Relaxed point defects in Lu2CdS4 (Fd-3m)

Each is one defect in a periodic cell, named by the atoms that it adds and removes. Nearby atoms may have rearranged, and its site needn't be the most stable one. Unless it was free, the lattice is the bulk crystal's, which may come from another functional.

One S vacancy (Cd8Lu16S31), loosely relaxed in r2SCAN+rVV10:
55
Lattice="0 11.0135 0 -11.0135 0 0 0 0 11.0135" pbc="T T T"
Lu -10.977 0.039 0.034
Lu -2.731 8.285 0.015
Lu -5.483 5.527 0.059
S -2.81 5.62 0.112
S -5.396 8.199 0.113
S -8.301 0.153 0.15
S -10.858 2.713 0.152
Cd -4.156 1.369 1.373
Cd -9.647 6.853 1.37
S -10.866 0.149 2.708
S -5.456 5.562 2.703
S -2.809 8.202 2.687
S -2.664 2.85 2.836
Lu -0.079 2.784 2.789
Lu -2.814 5.533 2.787
Lu -5.477 8.201 2.789
S -8.161 8.338 2.837
Lu -8.228 10.929 2.789
S -0.088 5.42 2.853
S -5.591 10.926 2.852
Cd -7.595 3.373 3.477
Cd -1.347 9.667 4.165
S -0.098 2.849 5.423
S -2.626 5.452 5.444
S -5.564 8.386 5.445
S -8.163 10.919 5.424
Lu -5.487 0.058 5.525
S -5.475 2.708 5.54
Lu -2.822 2.798 5.525
Lu -10.954 5.526 5.526
S -8.306 5.549 5.548
Lu -8.218 8.195 5.529
S -2.816 0.121 5.61
S -10.895 8.197 5.611
Cd -9.646 1.367 6.866
Cd -4.125 6.888 6.894
S -5.403 0.118 8.199
S -2.82 2.697 8.191
Lu -5.486 2.795 8.194
Lu -8.224 5.53 8.198
S -10.899 5.614 8.2
S -8.32 8.196 8.195
Lu -2.738 0.024 8.275
Lu -10.994 8.279 8.276
S -8.173 2.843 8.351
S -5.57 5.449 8.382
S -2.645 8.373 8.362
S -0.061 10.956 8.387
Cd -1.345 4.159 9.663
Cd -6.853 9.667 9.663
Lu -8.221 2.79 10.938
S -5.59 2.851 10.917
S -8.159 5.422 10.921
S -0.054 8.392 10.952
S -2.622 10.962 10.951

One S vacancy (Cd8Lu16S31, charge +1, atomic moments summing to 0.4 μB), loosely relaxed in r2SCAN+rVV10:
55
Lattice="0 11.0135 0 -11.0135 0 0 0 0 11.0135" pbc="T T T"
Lu -10.999 0.014 0.009
Lu -5.492 5.52 0.016
Lu -2.737 8.276 0.007
S -8.319 0.142 0.138
S -10.871 2.694 0.137
S -2.827 5.609 0.106
S -5.404 8.186 0.107
Cd -4.181 1.34 1.347
Cd -9.673 6.832 1.347
S -10.879 0.135 2.689
S -5.44 5.574 2.686
S -2.808 8.206 2.68
Lu -0.192 2.752 2.756
S -2.747 2.855 2.846
S -0.087 5.383 2.845
Lu -2.778 5.552 2.774
Lu -5.462 8.236 2.776
S -8.16 8.267 2.846
Lu -8.261 10.821 2.756
S -5.631 10.927 2.845
Cd -7.025 3.986 3.989
Cd -1.349 9.665 4.168
S -0.088 2.843 5.384
S -2.649 5.437 5.433
S -5.577 8.363 5.435
S -8.17 10.925 5.385
Lu -5.496 0.015 5.517
Lu -2.776 2.779 5.549
Lu -10.996 5.517 5.518
Lu -8.234 8.236 5.549
S -2.831 0.111 5.605
S -5.44 2.685 5.573
S -8.327 5.572 5.572
S -10.903 8.183 5.606
Cd -9.669 1.345 6.84
Cd -4.117 6.896 6.902
S -5.407 0.109 8.184
S -2.813 2.682 8.201
Lu -5.465 2.777 8.238
Lu -8.238 5.549 8.236
S -10.905 5.606 8.185
S -8.331 8.201 8.201
Lu -2.741 0.007 8.272
S -8.164 2.85 8.272
Lu -11.006 8.272 8.272
S -5.581 5.435 8.361
S -2.651 8.362 8.358
S -0.068 10.945 8.369
Cd -1.348 4.162 9.66
Cd -6.851 9.666 9.66
Lu -8.25 2.763 10.832
S -5.623 2.846 10.926
S -8.167 5.391 10.924
S -0.064 8.374 10.945
S -2.639 10.949 10.944

One S vacancy (Cd16Lu32S63, charge +2), relaxed in r2SCAN+rVV10:
111
Lattice="-11.0135 0 11.0135 0 11.0135 11.0135 -11.0135 11.0135 0" pbc="T T T"
Lu -0.329 2.73 2.731
S -5.426 5.589 2.652
Lu -8.281 10.686 2.733
S -10.874 11.152 2.685
S -2.838 2.857 2.859
S -8.155 8.176 2.859
Cd -6.892 4.117 4.121
Cd -12.386 9.638 4.139
S -8.198 10.931 5.348
S -11.095 13.828 5.346
S -2.679 5.416 5.415
S -5.598 8.334 5.415
Lu -0.034 5.491 5.493
Lu -5.521 10.979 5.494
S -5.424 2.651 5.59
S -8.363 5.588 5.589
S -10.922 8.175 5.594
Lu -8.258 8.238 5.557
S -13.851 11.105 5.594
Lu -13.788 13.769 5.556
Cd -4.123 6.893 6.892
Cd -9.646 12.384 6.879
S -8.156 2.857 8.178
S -10.922 5.594 8.177
Lu -8.258 5.555 8.24
S -8.346 8.195 8.196
S -16.433 11.104 8.177
S -5.423 11.095 8.159
S -13.832 13.681 8.195
Lu -16.471 13.768 8.24
S -10.933 16.604 8.158
S -5.598 5.415 8.336
Lu -11.014 8.263 8.263
S -2.667 8.345 8.348
Lu -0.005 8.255 8.256
S -11.099 10.927 8.347
Lu -13.763 11.013 8.264
Lu -2.758 11.008 8.257
S -8.176 13.85 8.328
Lu -5.504 13.755 8.279
Lu -8.272 16.522 8.279
S -13.667 8.358 8.36
Cd -12.386 4.136 9.641
Cd -17.889 9.636 9.64
Cd -6.864 9.651 9.655
Cd -12.372 15.158 9.655
Lu -8.281 2.731 10.687
S -8.197 5.346 10.933
S -11.1 8.344 10.927
S -13.681 10.927 10.928
S -2.655 10.93 10.932
S -16.68 13.829 10.933
S -5.608 13.862 10.923
S -8.166 16.42 10.923
S -11.097 19.371 10.93
Lu -5.52 5.492 10.981
Lu -13.765 8.262 11.013
Lu -2.758 8.255 11.011
Lu -11.012 11.014 11.016
Lu -0.001 11.012 11.012
Lu -8.273 13.754 11.004
S -13.851 5.593 11.104
S -16.434 8.176 11.105
S -5.423 8.158 11.096
S -8.347 11.094 11.094
S -10.932 13.679 11.096
S -13.868 16.603 11.095
S -10.874 2.685 11.153
S -19.341 11.151 11.153
Cd -4.201 12.339 12.337
Cd -9.691 17.831 12.339
Cd -9.646 6.881 12.383
Cd -15.147 12.385 12.383
S -16.425 16.618 13.636
S -13.832 8.195 13.681
S -10.933 11.095 13.68
S -8.353 13.675 13.675
S -13.843 19.198 13.677
S -11.095 5.344 13.83
Lu -13.789 5.556 13.768
Lu -16.47 8.239 13.768
Lu -5.504 8.279 13.756
S -16.68 10.932 13.831
Lu -8.274 11.004 13.754
Lu -11.023 13.753 13.754
Lu -13.748 16.523 13.756
S -8.176 8.328 13.852
S -5.607 10.922 13.864
S -13.699 13.85 13.853
S -11.105 16.419 13.863
Cd -12.372 9.651 15.164
Cd -17.39 15.649 15.651
S -8.167 10.922 16.421
S -11.105 13.861 16.42
S -13.718 16.427 16.428
S -16.614 19.323 16.427
Lu -8.271 8.279 16.525
Lu -13.749 13.756 16.525
Lu -11.039 16.525 16.527
Lu -16.515 22.002 16.528
S -10.931 8.157 16.605
S -13.869 11.095 16.605
S -16.425 13.634 16.618
S -19.405 16.617 16.616
Cd -9.691 12.339 17.828
Cd -15.116 17.928 17.926
S -13.843 13.674 19.2
S -19.366 19.197 19.199
S -16.614 16.426 19.324
S -11.096 10.929 19.373
Lu -16.515 16.526 22.004
